Relaxed surfaces of Zr5N2B4As2 (P-3m1)

Miller indices refer to the conventional cell with roughly a = 3.2 Å, c = 18.6 Å. A slab's termination, or an adsorbate's site, needn't be the most stable one. Unless it was free, the lattice is the bulk crystal's, which may come from another functional.

A (0001) slab (2 As, 4 B, 2 N and 5 Zr atoms), relaxed in r2SCAN:
13
Lattice="3.1886 0 0 -1.5943 2.7614 0 0 0 31.8525" pbc="T T F"
As 1.594 0.92 7.501
Zr 0 1.841 9.746
B 0 0 11.445
B 1.594 0.92 11.446
Zr 0 1.841 13.206
N 1.594 0.92 14.65
Zr 0 0 15.926
N 0 1.841 17.203
Zr 1.594 0.92 18.647
B 0 0 20.408
B 0 1.841 20.407
Zr 1.594 0.92 22.107
As 0 1.841 24.351
